Relaxed point defects in Cu2GaAlS4 (I-4)

Each is one defect in a periodic cell, named by the atoms that it adds and removes. Nearby atoms may have rearranged, and its site needn't be the most stable one. Unless it was free, the lattice is the bulk crystal's, which may come from another functional.

S in place of one Ga atom (Al6Cu12Ga5S25, charge +1), loosely relaxed in r2SCAN:
48
Lattice="2.6537 -7.9612 -5.245 2.6537 7.9612 -5.245 7.9612 -2.6537 5.245" pbc="T T T"
Cu 5.299 0.001 -10.469
Cu 5.339 -2.68 -7.875
S 3.969 -4.004 -6.563
S 6.721 -1.417 -6.641
S 3.914 1.408 -6.623
Cu 7.982 -2.659 -5.261
S 5.267 -0.043 -5.318
Ga 5.308 -5.317 -5.245
Cu 2.661 -2.658 -5.214
Cu 7.951 2.645 -5.205
S 3.996 -6.648 -3.917
S 6.617 -3.975 -3.926
S 11.928 -3.978 -3.914
S 3.914 -1.392 -3.854
S 9.296 -1.332 -3.926
S 6.678 1.381 -3.871
S 4.007 3.956 -3.945
Al 5.338 -7.957 -2.653
Cu 2.641 -5.295 -2.622
Cu 7.961 -5.303 -2.614
Al 5.327 -2.673 -2.605
Al 10.598 -2.664 -2.645
Cu 2.637 -0.017 -2.612
Cu 7.967 0.038 -2.631
Al 5.297 2.662 -2.603
S 9.299 -9.274 -1.316
S 6.62 -6.655 -1.32
S 3.993 -3.968 -1.317
S 9.308 -3.96 -1.32
S 1.299 -1.344 -1.308
S 6.631 -1.341 -1.33
S 3.99 1.337 -1.325
S 9.29 1.353 -1.316
S 6.642 3.96 -1.329
Ga 7.961 -7.966 -0.011
Ga 7.965 -2.65 -0.009
Ga 2.663 -2.643 -0.007
Cu 5.317 -0.001 -0.002
Cu 10.593 -0.007 -0.012
Ga 7.945 2.646 0.021
S 9.261 -6.623 1.323
S 6.656 -3.985 1.318
S 3.982 -1.324 1.313
S 9.261 -1.314 1.329
S 6.641 1.31 1.333
Al 7.956 -5.302 2.623
Cu 5.323 -2.649 2.625
Al 7.95 -0.001 2.63

S in place of one Al atom (Al5Cu12Ga6S25, charge +1), loosely relaxed in r2SCAN:
48
Lattice="2.6537 -7.9612 -5.245 2.6537 7.9612 -5.245 7.9612 -2.6537 5.245" pbc="T T T"
Cu 5.305 0.013 -10.472
Cu 5.314 -2.65 -7.887
Al 7.956 0.002 -7.866
Cu 5.299 2.654 -7.852
S 3.978 -4.004 -6.567
S 6.653 -1.318 -6.566
S 3.961 1.313 -6.556
Ga 5.277 -0.031 -5.266
Ga 5.288 -5.309 -5.223
Cu 2.658 -2.663 -5.236
Cu 7.99 -2.669 -5.243
Cu 7.97 2.624 -5.242
S 6.706 1.274 -3.975
S 3.877 4.069 -4.034
S 3.985 -6.647 -3.906
S 6.619 -3.977 -3.925
S 11.931 -3.953 -3.913
S 3.995 -1.347 -3.914
S 9.317 -1.345 -3.928
Cu 7.965 -5.306 -2.621
Al 5.309 -2.666 -2.623
Al 10.613 -2.659 -2.608
Cu 2.645 0.015 -2.611
Cu 7.964 -0.018 -2.649
S 5.334 2.561 -2.628
Cu 7.981 5.303 -2.596
S 9.271 1.361 -1.353
S 9.312 -9.26 -1.324
S 6.629 -6.653 -1.328
S 3.993 -3.967 -1.319
S 9.303 -3.973 -1.319
S 6.626 -1.353 -1.329
S 1.299 -1.325 -1.335
S 6.691 4.056 -1.264
S 3.942 1.217 -1.241
Ga 7.972 -7.956 -0.005
Ga 7.97 -2.658 -0.011
Ga 2.654 -2.632 -0.031
Cu 5.302 -0.034 0.029
Cu 10.583 0.052 -0.016
Ga 7.979 2.655 0.022
S 9.274 -6.629 1.326
S 6.655 -3.986 1.311
S 3.951 -1.334 1.342
S 9.27 -1.311 1.308
S 6.65 1.317 1.318
Al 7.965 -5.303 2.606
Al 7.968 0.005 2.612

Cu in place of one S atom (Al6Cu13Ga6S23, charge +1), relaxed in r2SCAN:
48
Lattice="2.6537 -7.9612 -5.245 2.6537 7.9612 -5.245 7.9612 -2.6537 5.245" pbc="T T T"
Cu 5.339 -2.689 -7.812
Cu 5.056 2.898 -7.646
S 6.676 -1.291 -6.591
S 4.005 1.261 -6.595
S 4.008 -4.036 -6.538
Cu 7.965 -2.67 -5.258
Cu 2.696 -2.633 -5.301
Cu 2.711 2.651 -5.277
Ga 5.361 -0.017 -5.223
Ga 5.248 -5.43 -5.129
Cu 3.594 -6.646 -3.899
S 6.609 -3.979 -3.943
S 11.953 -4.015 -3.885
S 4.014 -1.335 -3.938
S 9.314 -1.34 -3.944
S 6.631 1.347 -3.909
S 4.017 3.966 -3.919
Al 5.299 -7.902 -2.665
Cu 7.964 -5.295 -2.653
Al 10.606 -2.666 -2.648
Al 5.334 -2.643 -2.645
Cu 2.704 0.027 -2.633
Cu 7.98 0.003 -2.624
Al 5.307 2.646 -2.598
S 9.329 -9.223 -1.329
S 6.623 -6.623 -1.343
S 9.307 -3.959 -1.342
S 4.021 -3.947 -1.315
S 1.365 -1.338 -1.339
S 6.641 -1.342 -1.335
S 3.999 1.342 -1.292
S 9.341 1.345 -1.348
S 6.651 3.963 -1.325
Cu 10.377 5.086 -0.222
Ga 7.933 -7.947 -0.022
Cu 5.324 -5.31 0.013
Ga 2.68 -2.642 0.037
Ga 7.98 -2.639 -0.017
Cu 5.333 -0.004 -0.002
Ga 7.977 2.624 -0.024
S 9.283 -6.59 1.262
S 6.666 -3.972 1.312
S 3.98 -1.29 1.336
S 9.314 -1.313 1.296
S 6.677 1.316 1.319
Al 7.975 -5.282 2.604
Cu 5.337 -2.638 2.631
Al 8.025 0.021 2.592

Cu in place of one S atom (Al6Cu13Ga6S23, charge -1), loosely relaxed in r2SCAN:
48
Lattice="2.6537 -7.9612 -5.245 2.6537 7.9612 -5.245 7.9612 -2.6537 5.245" pbc="T T T"
Cu 5.274 -2.669 -7.843
Cu 5.531 2.513 -7.744
S 3.958 -4.064 -6.581
S 6.641 -1.282 -6.571
S 4.02 1.286 -6.565
Ga 4.408 -6.238 -5.386
Cu 2.679 -2.714 -5.26
Cu 7.998 -2.622 -5.284
Ga 10.724 -0.06 -5.179
Ga 5.323 -0.03 -5.202
Cu 2.684 2.648 -5.25
Cu 8.003 2.643 -5.198
Ga 5.314 5.348 -5.192
S 12.013 -3.904 -3.989
S 6.6 -3.859 -3.902
S 9.342 -1.369 -3.892
S 3.991 -1.348 -3.921
S 6.609 1.346 -3.896
S 4.005 3.971 -3.915
Cu 5.23 -5.456 -3.228
Cu 7.845 -5.261 -2.594
Al 10.665 -2.684 -2.619
Al 5.371 -2.569 -2.594
Cu 2.675 0.034 -2.641
Cu 7.977 -0.004 -2.62
Al 5.243 2.615 -2.572
Al 5.179 -7.705 -2.532
S 9.227 -9.261 -1.463
S 1.348 -1.418 -1.393
S 6.619 3.97 -1.36
S 9.337 -3.965 -1.305
S 4.076 -3.89 -1.25
S 3.955 1.343 -1.295
S 9.324 1.348 -1.334
S 6.735 -6.682 -1.16
S 6.639 -1.278 -1.249
Ga 7.988 -2.642 -0.007
Cu 5.273 0.051 0.038
Ga 7.986 2.699 -0.033
S 6.709 -3.996 1.344
S 9.26 -1.284 1.312
S 6.63 1.415 1.295
S 9.424 -6.741 1.403
S 3.835 -1.172 1.366
Cu 5.212 -2.637 2.516
Al 8.024 -5.386 2.579
Al 7.929 0.087 2.572
Cu 7.976 -2.61 5.014

Cu in place of one S atom (Al6Cu13Ga6S23, charge -3), loosely relaxed in r2SCAN:
48
Lattice="2.6537 -7.9612 -5.245 2.6537 7.9612 -5.245 7.9612 -2.6537 5.245" pbc="T T T"
S 4.845 -0.595 -9.208
Cu 5.344 -2.413 -7.908
Al 7.821 0.187 -7.64
Cu 5.138 2.694 -7.467
S 3.963 -3.88 -6.796
S 3.843 1.157 -6.471
S 6.752 -1.379 -6.338
Ga 4.843 -5.662 -5.361
Ga 10.664 -0.099 -5.183
Ga 5.315 -0.049 -5.218
Cu 7.981 2.62 -5.167
Ga 5.305 5.355 -5.193
Cu 7.991 -2.821 -5.062
S 6.48 -4.169 -3.976
S 4.011 -1.434 -3.933
S 6.613 1.308 -3.876
S 3.976 3.987 -3.938
Cu 3.638 -6.835 -3.767
S 9.386 -1.411 -3.836
Al 10.834 -2.959 -2.897
Al 5.343 -2.78 -2.682
Cu 2.693 0.044 -2.736
Cu 7.929 -5.376 -2.64
Al 10.598 2.568 -2.595
Al 5.294 2.676 -2.621
Cu 8.066 0.03 -2.533
S 9.21 -9.215 -1.52
S 1.431 -1.421 -1.486
S 9.338 -4.02 -1.385
S 6.627 -1.427 -1.376
S 3.988 1.348 -1.403
S 6.595 3.996 -1.392
S 6.713 -6.671 -1.155
S 4.024 -3.957 -1.227
S 9.23 1.513 -1.208
Cu 0.413 0.422 -0.685
Ga 8.018 -2.704 -0.067
Cu 5.214 -0.12 -0.116
Cu 10.574 0.057 -0.062
Cu 10.601 -5.399 -0.035
Ga 7.793 3.097 0.508
S 6.497 1.214 1.203
S 6.707 -3.996 1.33
S 9.231 -1.293 1.27
S 9.343 -6.728 1.393
S 3.828 -1.206 1.361
Cu 5.205 -2.658 2.481
Al 7.894 0.1 2.505

Cu in place of one S atom (Al6Cu13Ga6S23, charge -2, atomic moments summing to 0.6 μB), relaxed in r2SCAN:
48
Lattice="2.6537 -7.9612 -5.245 2.6537 7.9612 -5.245 7.9612 -2.6537 5.245" pbc="T T T"
S 4.91 -0.648 -8.998
Cu 5.448 -2.551 -7.827
Al 7.862 0.047 -7.754
Cu 5.011 2.781 -7.544
S 3.98 -3.924 -6.731
S 3.867 1.194 -6.484
S 6.784 -1.374 -6.336
Ga 4.984 -5.496 -5.175
Ga 5.338 -0.024 -5.225
Ga 10.614 -0.049 -5.228
Cu 7.949 2.616 -5.21
Ga 5.296 5.309 -5.227
Cu 8.05 -2.787 -5.074
Cu 3.631 -6.841 -3.854
S 6.549 -4.092 -3.943
S 4.019 -1.402 -3.944
S 6.616 1.317 -3.868
S 3.987 3.961 -3.945
S 9.398 -1.372 -3.838
Al 10.811 -2.914 -2.888
Al 5.341 -2.727 -2.669
Cu 2.728 0.051 -2.73
Cu 7.951 -5.378 -2.621
Al 10.569 2.6 -2.616
Al 5.284 2.66 -2.599
Cu 8.066 0.055 -2.526
S 9.219 -9.195 -1.493
S 1.432 -1.41 -1.494
S 9.351 -3.998 -1.403
S 6.629 -1.392 -1.367
S 6.598 3.99 -1.395
S 4.001 -3.984 -1.302
S 3.942 1.376 -1.348
S 6.643 -6.677 -1.248
S 9.236 1.531 -1.202
Cu 10.626 -5.354 -0.057
Ga 8.021 -2.685 -0.077
Cu 5.221 -0.074 -0.108
Cu 10.573 0.052 -0.073
Ga 7.822 3.087 0.471
S 6.527 1.23 1.229
S 9.29 -6.659 1.321
S 6.684 -3.997 1.279
S 3.871 -1.27 1.316
S 9.247 -1.305 1.279
Cu 5.249 -2.671 2.506
Al 7.929 0.09 2.509
Cu 7.947 -2.655 4.652

Cu in place of one Ga atom (Al6Cu13Ga5S24, charge -2), relaxed in r2SCAN:
48
Lattice="2.6537 -7.9612 -5.245 2.6537 7.9612 -5.245 7.9612 -2.6537 5.245" pbc="T T T"
Cu 5.296 0.002 -10.461
Cu 5.34 -2.653 -7.866
Cu 5.282 2.644 -7.858
Al 7.921 -0.062 -7.843
S 3.965 -4.005 -6.573
S 6.636 -1.304 -6.584
S 3.975 1.301 -6.576
Ga 5.321 -5.308 -5.252
Cu 7.929 -2.632 -5.279
Cu 2.676 2.617 -5.268
Cu 2.677 -2.639 -5.214
Cu 5.308 -0.003 -5.241
Ga 10.574 0.002 -5.231
Cu 7.945 2.632 -5.198
Ga 5.309 5.272 -5.239
S 4.013 -6.641 -3.926
S 6.607 -3.964 -3.921
S 11.909 -3.972 -3.906
S 9.282 -1.352 -3.932
S 3.998 -1.334 -3.915
S 6.623 1.316 -3.916
S 4.008 3.941 -3.922
Al 5.245 -2.627 -2.66
Al 5.378 2.615 -2.671
Cu 7.956 -5.3 -2.619
Al 10.645 -2.589 -2.594
Cu 2.662 -0.033 -2.614
Cu 7.962 0.021 -2.62
Al 10.616 2.647 -2.619
Cu 7.958 5.305 -2.624
S 9.292 -9.258 -1.317
S 6.613 -6.664 -1.337
S 4 -3.976 -1.317
S 9.309 -3.954 -1.334
S 1.301 -1.361 -1.299
S 6.625 -1.365 -1.331
S 4 1.361 -1.34
S 9.311 1.356 -1.304
S 6.618 3.965 -1.314
Ga 7.972 -2.655 -0.013
Cu 5.315 0.002 -0.02
Ga 7.968 2.675 -0.01
S 9.251 -6.619 1.308
S 6.669 -3.99 1.323
S 3.97 -1.316 1.301
S 9.267 -1.317 1.332
S 6.659 1.316 1.316
Al 7.962 -0.001 2.622

Cu in place of one Ga atom (Al6Cu13Ga5S24, charge -1, atomic moments summing to 0.9 μB), relaxed in r2SCAN:
48
Lattice="2.6537 -7.9612 -5.245 2.6537 7.9612 -5.245 7.9612 -2.6537 5.245" pbc="T T T"
Cu 5.302 0.005 -10.469
Cu 5.343 -2.662 -7.874
Al 7.935 -0.031 -7.858
Cu 5.271 2.646 -7.864
S 3.966 -4.001 -6.57
S 6.62 -1.29 -6.6
S 3.996 1.283 -6.583
Ga 5.322 -5.303 -5.253
Cu 7.912 -2.619 -5.29
Cu 2.689 2.61 -5.286
Cu 2.675 -2.639 -5.216
Cu 5.315 -0.005 -5.237
Ga 10.588 -0.002 -5.238
Cu 7.943 2.633 -5.206
Ga 5.311 5.28 -5.241
S 4.008 -6.632 -3.929
S 6.603 -3.954 -3.917
S 11.921 -3.975 -3.915
S 3.993 -1.335 -3.912
S 9.286 -1.348 -3.927
S 6.623 1.331 -3.91
S 4.009 3.937 -3.923
Cu 7.952 -5.298 -2.626
Al 5.249 -2.625 -2.641
Al 10.636 -2.623 -2.603
Cu 2.659 -0.031 -2.613
Cu 7.956 0.022 -2.622
Al 5.362 2.618 -2.644
Al 10.621 2.648 -2.617
S 9.295 -9.263 -1.32
S 6.619 -6.657 -1.332
S 3.996 -3.981 -1.315
S 9.304 -3.962 -1.33
S 1.304 -1.358 -1.299
S 6.626 -1.359 -1.324
S 9.309 1.345 -1.306
S 3.997 1.352 -1.331
S 6.618 3.978 -1.309
Ga 7.969 -2.659 -0.007
Cu 5.311 -0.004 -0.012
Ga 7.96 2.669 0.003
S 9.257 -6.621 1.311
S 6.667 -3.997 1.325
S 3.965 -1.319 1.312
S 9.273 -1.319 1.328
S 6.655 1.312 1.32
Cu 5.309 -2.66 2.618
Al 7.964 -0.002 2.624

Cu in place of one Al atom (Al5Cu13Ga6S24, charge -2), relaxed in r2SCAN:
48
Lattice="2.6537 -7.9612 -5.245 2.6537 7.9612 -5.245 7.9612 -2.6537 5.245" pbc="T T T"
Cu 5.312 -0.009 -10.474
Cu 5.342 -2.675 -7.894
Al 7.961 -0.038 -7.873
Cu 5.297 2.662 -7.845
S 3.984 -4.01 -6.557
S 6.653 -1.327 -6.568
S 3.971 1.295 -6.551
Ga 5.347 -5.384 -5.277
Cu 7.955 2.619 -5.255
Cu 2.668 -2.653 -5.242
Cu 7.995 -2.666 -5.23
Ga 5.383 0.034 -5.207
Ga 5.221 5.26 -5.2
S 3.992 -6.654 -3.891
S 6.596 -3.967 -3.922
S 11.929 -3.979 -3.904
S 4.002 -1.326 -3.925
S 9.33 -1.331 -3.907
S 6.634 1.344 -3.937
S 3.975 3.947 -3.932
Cu 7.927 0.002 -2.665
Cu 7.97 -5.305 -2.643
Al 5.29 -2.652 -2.628
Al 10.645 -2.649 -2.625
Cu 2.654 0.028 -2.589
Cu 5.311 2.647 -2.613
Al 10.587 2.654 -2.621
Cu 7.962 5.283 -2.576
S 9.332 -9.254 -1.332
S 6.639 -6.676 -1.346
S 9.306 -3.955 -1.335
S 3.985 -3.941 -1.318
S 1.297 -1.349 -1.346
S 6.616 -1.349 -1.325
S 3.992 1.325 -1.311
S 9.269 1.353 -1.345
S 6.62 3.977 -1.311
Ga 7.969 -7.972 -0.009
Ga 7.957 -2.647 -0.006
Cu 5.265 -0.001 0.017
Cu 10.609 0.037 -0.01
Ga 7.924 2.718 -0.048
S 9.261 -6.616 1.322
S 6.646 -3.993 1.302
S 3.948 -1.353 1.328
S 9.27 -1.313 1.31
S 6.67 1.312 1.309
Al 7.986 0.023 2.609

Cu in place of one Al atom (Al5Cu13Ga6S24, charge -1, atomic moments summing to 0.9 μB), relaxed in r2SCAN:
48
Lattice="2.6537 -7.9612 -5.245 2.6537 7.9612 -5.245 7.9612 -2.6537 5.245" pbc="T T T"
Cu 5.308 -0.006 -10.478
Cu 5.347 -2.695 -7.904
Al 7.959 -0.029 -7.869
Cu 5.299 2.663 -7.851
S 3.988 -4.012 -6.554
S 6.649 -1.326 -6.564
S 3.965 1.304 -6.56
Ga 5.34 -5.379 -5.256
Cu 7.961 2.616 -5.265
Cu 2.671 -2.653 -5.243
Cu 7.998 -2.667 -5.237
Ga 5.353 0.028 -5.219
Ga 5.258 5.264 -5.219
S 6.625 1.362 -3.952
S 3.988 -6.655 -3.891
S 6.603 -3.969 -3.924
S 11.939 -3.981 -3.899
S 3.997 -1.321 -3.922
S 9.321 -1.328 -3.914
S 3.99 3.931 -3.944
Cu 7.926 0.025 -2.672
Cu 7.969 -5.306 -2.644
Al 10.633 -2.654 -2.618
Al 5.296 -2.649 -2.633
Cu 2.644 0.025 -2.584
Cu 5.308 2.646 -2.608
Al 10.597 2.656 -2.623
Cu 7.962 5.285 -2.585
S 9.324 -9.26 -1.328
S 6.64 -6.669 -1.345
S 9.303 -3.96 -1.331
S 3.996 -3.95 -1.325
S 1.301 -1.355 -1.329
S 6.616 -1.337 -1.329
S 3.98 1.323 -1.308
S 9.27 1.355 -1.336
S 6.633 3.978 -1.307
Ga 7.974 -7.963 -0.011
Ga 7.958 -2.65 -0.007
Cu 5.261 -0.005 0.011
Cu 10.602 0.038 -0.012
Ga 7.925 2.708 -0.02
S 9.266 -6.616 1.323
S 6.647 -3.99 1.307
S 3.95 -1.35 1.331
S 9.271 -1.318 1.316
S 6.663 1.307 1.314
Al 7.981 0.017 2.618

Ga in place of one S atom (Al6Cu12Ga7S23, charge +1), relaxed in r2SCAN:
48
Lattice="2.6537 -7.9612 -5.245 2.6537 7.9612 -5.245 7.9612 -2.6537 5.245" pbc="T T T"
Cu 5.441 -2.58 -7.957
Al 7.921 -0.193 -7.7
Cu 5.077 2.802 -7.668
S 3.986 -3.856 -6.75
S 4.037 1.192 -6.563
S 6.686 -1.501 -6.395
Ga 5.13 -5.246 -5.357
Cu 2.702 -2.644 -5.304
Cu 2.75 2.623 -5.296
Ga 5.382 -0.085 -5.177
Ga 10.617 0 -5.237
Cu 8.064 -2.812 -5.124
S 11.968 -3.975 -3.959
S 4.057 3.956 -3.957
Ga 3.864 -6.723 -3.909
S 6.582 -4.064 -3.929
S 3.996 -1.365 -3.907
S 9.35 -1.359 -3.911
S 6.659 1.322 -3.915
Al 5.352 -2.683 -2.66
Cu 7.97 -5.349 -2.641
Al 10.629 -2.702 -2.642
Cu 2.711 0.047 -2.642
Cu 7.998 -0.016 -2.618
Al 5.338 2.636 -2.621
S 9.351 -9.173 -1.378
S 9.293 -3.98 -1.359
S 9.38 1.33 -1.36
S 6.633 -6.707 -1.332
S 4.035 -3.997 -1.337
S 6.626 -1.35 -1.34
S 1.388 -1.325 -1.336
S 3.992 1.392 -1.329
S 6.69 3.953 -1.349
Cu 10.386 5.154 -0.273
Ga 8 2.61 -0.054
Cu 5.353 -5.345 -0.004
Ga 2.717 -2.661 0.015
Ga 7.987 -2.639 -0.036
Cu 5.295 -0.006 -0.047
S 9.33 -6.608 1.272
S 6.693 -3.994 1.296
S 3.994 -1.313 1.34
S 9.32 -1.309 1.271
S 6.656 1.318 1.25
Al 8.026 0.069 2.52
Al 8.01 -5.286 2.599
Cu 5.387 -2.639 2.628

Ga in place of one S atom (Al6Cu12Ga7S23, charge +3), relaxed in r2SCAN:
48
Lattice="2.6537 -7.9612 -5.245 2.6537 7.9612 -5.245 7.9612 -2.6537 5.245" pbc="T T T"
Cu 5.325 -2.672 -7.884
Al 8.095 -0.197 -7.671
Cu 5.053 2.84 -7.652
S 3.942 -3.938 -6.606
S 3.998 1.238 -6.575
S 6.627 -1.393 -6.509
Ga 5.356 -5.199 -5.372
Cu 2.713 2.643 -5.302
Cu 7.994 -2.718 -5.21
Ga 5.342 -0.017 -5.17
Ga 10.61 0.025 -5.209
Ga 5.311 5.296 -5.209
Ga 3.624 -6.656 -3.893
S 6.603 -3.983 -3.91
S 11.94 -4.001 -3.898
S 3.98 -1.334 -3.921
S 9.311 -1.336 -3.929
S 6.66 1.338 -3.921
S 4.008 3.95 -3.925
Cu 7.954 -5.313 -2.662
Al 10.585 -2.676 -2.635
Al 5.305 -2.621 -2.623
Cu 2.677 0.034 -2.637
Cu 7.984 0.002 -2.618
Al 5.344 2.647 -2.633
S 9.348 1.344 -1.355
S 9.326 -9.195 -1.335
S 6.635 -6.637 -1.318
S 4.008 -3.971 -1.318
S 9.276 -3.966 -1.348
S 1.363 -1.302 -1.307
S 6.629 -1.325 -1.333
S 4.001 1.351 -1.33
S 6.656 3.968 -1.332
Cu 10.356 5.129 -0.211
Cu 10.614 -5.256 -0.051
Cu 5.331 -5.307 0.007
Ga 7.97 -2.628 -0.023
Cu 5.314 0.009 -0.024
Ga 7.979 2.611 -0.047
S 9.308 -6.572 1.291
S 6.667 -3.97 1.305
S 4.003 -1.31 1.317
S 9.319 -1.307 1.276
S 6.657 1.328 1.294
Al 8.011 0.023 2.538
Al 7.974 -5.255 2.624
Cu 5.363 -2.639 2.636

Ga in place of one S atom (Al6Cu12Ga7S23, charge -1), loosely relaxed in r2SCAN:
48
Lattice="2.6537 -7.9612 -5.245 2.6537 7.9612 -5.245 7.9612 -2.6537 5.245" pbc="T T T"
Cu 5.392 -2.59 -7.896
Al 7.928 0.075 -7.777
Cu 4.982 2.803 -7.64
S 4.015 -3.939 -6.675
S 6.734 -1.407 -6.47
S 3.957 1.209 -6.476
Cu 2.736 -2.66 -5.296
Ga 5.204 -5.409 -5.156
Cu 8.077 -2.698 -5.169
Ga 5.39 -0.089 -5.214
Cu 2.675 2.666 -5.239
S 11.906 -4.021 -3.969
S 4.035 3.981 -3.954
Ga 3.653 -6.708 -3.864
S 6.681 -3.971 -3.924
S 4.025 -1.365 -3.895
S 9.394 -1.336 -3.896
S 6.656 1.33 -3.933
Al 5.371 -2.701 -2.659
Cu 7.972 -5.319 -2.608
Al 10.658 -2.7 -2.635
Cu 2.68 0.012 -2.631
Cu 7.994 -0.011 -2.627
Al 5.324 2.643 -2.648
S 9.225 -9.209 -1.472
S 4.001 -3.988 -1.356
S 4.023 1.374 -1.375
S 6.654 3.951 -1.358
S 6.701 -6.659 -1.251
S 9.321 -3.966 -1.324
S 6.634 -1.351 -1.338
S 1.296 -1.277 -1.299
S 9.332 1.358 -1.344
Cu 10.357 5.3 -0.16
Cu 5.282 -0.012 -0.055
Ga 8.043 -7.953 0.028
Cu 5.329 -5.312 -0.016
Ga 2.67 -2.623 -0.016
Ga 7.985 -2.637 -0.023
Ga 7.928 2.612 -0.016
S 9.293 -6.523 1.328
S 6.655 -3.964 1.294
S 3.924 -1.273 1.296
S 9.281 -1.303 1.309
S 6.618 1.292 1.28
Cu 5.244 -2.649 2.53
Al 7.958 -5.237 2.626
Al 7.991 0.064 2.594

Ga in place of one S atom (Al6Cu12Ga7S23, charge -3), loosely relaxed in r2SCAN:
48
Lattice="2.6537 -7.9612 -5.245 2.6537 7.9612 -5.245 7.9612 -2.6537 5.245" pbc="T T T"
Cu 5.362 -2.576 -7.881
Cu 5.113 2.792 -7.739
S 3.994 -3.946 -6.676
S 6.734 -1.368 -6.498
S 3.91 1.291 -6.437
Cu 2.713 -2.664 -5.297
Ga 5.378 -0.048 -5.27
Cu 8.036 -2.672 -5.164
Cu 2.642 2.735 -5.179
Ga 5.097 -5.538 -5.063
S 11.913 -3.983 -3.989
S 6.663 1.345 -3.953
S 6.675 -3.988 -3.931
S 4.049 -1.367 -3.932
S 9.395 -1.327 -3.9
S 4.054 4.02 -3.937
Ga 3.536 -6.701 -3.808
Al 5.234 -7.862 -2.71
Al 5.346 -2.742 -2.67
Cu 2.716 0.024 -2.657
Al 5.327 2.648 -2.656
Cu 7.944 -5.327 -2.577
Al 10.692 -2.65 -2.626
Cu 7.992 -0.001 -2.627
Cu 7.972 5.28 -2.633
S 9.292 -9.268 -1.403
S 6.626 -1.366 -1.358
S 1.349 -1.336 -1.393
S 4.051 1.37 -1.397
S 6.659 -6.71 -1.284
S 3.972 -3.952 -1.328
S 9.325 -3.947 -1.342
S 9.297 1.385 -1.317
S 6.641 3.953 -1.342
Cu 5.335 -5.315 -0.061
Cu 5.266 -0.028 -0.067
Ga 8.068 -7.934 0.01
Ga 2.732 -2.563 -0.002
Ga 7.975 -2.641 -0.026
Ga 7.89 2.624 0.052
S 9.254 -6.494 1.336
S 6.638 -3.972 1.28
S 9.251 -1.305 1.322
S 6.583 1.254 1.316
S 4.015 -1.302 1.365
Al 7.946 -5.251 2.618
Al 7.969 0.043 2.633
Cu 7.903 -2.766 5.071

Ga in place of one S atom (Al6Cu12Ga7S23, charge -2, atomic moments summing to 0.5 μB), loosely relaxed in r2SCAN:
48
Lattice="2.6537 -7.9612 -5.245 2.6537 7.9612 -5.245 7.9612 -2.6537 5.245" pbc="T T T"
Cu 5.37 -2.583 -7.886
Cu 5.076 2.78 -7.703
S 4.006 -3.946 -6.671
S 6.733 -1.388 -6.486
S 3.931 1.259 -6.457
Cu 2.723 -2.665 -5.294
Ga 5.381 -0.062 -5.253
Cu 8.048 -2.689 -5.163
Cu 2.65 2.698 -5.203
Ga 5.165 -5.476 -5.115
S 11.902 -4.004 -3.976
S 6.674 -3.977 -3.919
S 4.039 -1.361 -3.918
S 9.391 -1.334 -3.897
S 6.658 1.337 -3.945
S 4.043 3.999 -3.947
Ga 3.612 -6.703 -3.839
Al 5.359 -2.711 -2.66
Al 5.328 2.646 -2.654
Al 5.257 -7.878 -2.619
Cu 7.959 -5.323 -2.59
Al 10.676 -2.671 -2.627
Cu 2.7 0.018 -2.645
Cu 7.991 -0.007 -2.628
S 9.246 -9.237 -1.442
S 4.039 1.373 -1.39
S 6.681 -6.685 -1.263
S 3.992 -3.955 -1.33
S 9.325 -3.957 -1.333
S 6.633 -1.356 -1.342
S 1.316 -1.304 -1.344
S 9.314 1.368 -1.333
S 6.645 3.953 -1.349
Cu 10.448 5.256 -0.171
Cu 5.276 -0.018 -0.058
Ga 8.05 -7.947 0.023
Cu 5.334 -5.31 -0.032
Ga 2.69 -2.594 -0.014
Ga 7.983 -2.64 -0.022
Ga 7.914 2.621 0.009
S 9.276 -6.519 1.333
S 6.653 -3.97 1.291
S 3.965 -1.296 1.318
S 9.262 -1.302 1.323
S 6.605 1.282 1.294
Al 7.958 -5.253 2.621
Cu 5.274 -2.669 2.563
Al 7.975 0.056 2.618

Ga in place of one Cu atom (Al6Cu11Ga7S24, charge +2), loosely relaxed in r2SCAN:
48
Lattice="2.6537 -7.9612 -5.245 2.6537 7.9612 -5.245 7.9612 -2.6537 5.245" pbc="T T T"
Cu 5.324 -2.651 -7.867
Cu 5.288 2.665 -7.872
Al 7.979 -0.057 -7.821
S 3.958 -3.976 -6.576
S 6.628 -1.317 -6.552
S 3.981 1.317 -6.571
Ga 5.352 -5.251 -5.313
Cu 7.953 2.652 -5.251
Cu 7.937 -2.678 -5.231
Ga 5.293 0.003 -5.223
Ga 10.559 0.043 -5.188
Cu 2.663 2.645 -5.244
Ga 5.353 5.251 -5.187
S 3.988 -6.649 -3.93
S 6.601 -3.984 -3.908
S 11.929 -3.962 -3.931
S 3.977 -1.336 -3.915
S 9.284 -1.35 -3.933
S 6.623 1.337 -3.931
S 3.983 3.964 -3.92
Al 10.558 2.635 -2.671
Cu 7.964 -5.303 -2.627
Al 5.3 -2.639 -2.625
Al 10.581 -2.602 -2.581
Cu 2.654 0.012 -2.616
Cu 7.955 -0.001 -2.627
Al 5.311 2.639 -2.638
Cu 7.958 5.288 -2.619
S 9.307 -9.269 -1.326
S 6.626 -6.651 -1.338
S 3.979 -3.963 -1.339
S 9.3 -3.968 -1.337
S 1.313 -1.339 -1.322
S 6.621 -1.339 -1.328
S 3.997 1.339 -1.322
S 9.309 1.33 -1.33
S 6.61 3.965 -1.325
Ga 7.92 2.604 -0.07
Cu 10.613 -5.288 0.001
Ga 7.96 -2.651 -0.026
Ga 0 -0.003 -0.002
Cu 5.32 0.002 0.002
S 9.275 -6.607 1.317
S 6.64 -3.981 1.302
S 3.979 -1.313 1.327
S 9.284 -1.329 1.306
S 6.653 1.32 1.325
Al 8.021 0.026 2.563
